Relaxed crystal structures

LiRhH3 (Pm-3m), relaxed in PBEsol:
{"group": "Pm-3m", "cell": {"a": 3.388}, "sites": [["Li", "1b", 0.5, 0.5, 0.5], ["Rh", "1a", 0, 0, 0], ["H", "3d", 0.5, 0, 0]]}

NaRhH3 (P63/mmc), relaxed in r2SCAN:
{"group": "P6_3/mmc", "cell": {"a": 4.96, "c": 9.085}, "sites": [["Na", "2a", 0, 0, 0], ["Na", "2c", "1/3", "2/3", 0.25], ["Rh", "4f", "1/3", "2/3", 0.6075], ["H", "6g", 0.5, 0, 0], ["H", "6h", 0.8097, 0.6194, 0.25]]}

NaRhH3 (Cmcm), relaxed in r2SCAN:
{"group": "Cmcm", "cell": {"a": 2.843, "b": 9.445, "c": 6.834}, "sites": [["Na", "4c", 0, 0.2603, 0.25], ["Rh", "4a", 0, 0, 0], ["H", "4c", 0, 0.9719, 0.25], ["H", "8f", 0, 0.6088, 0.0305]]}
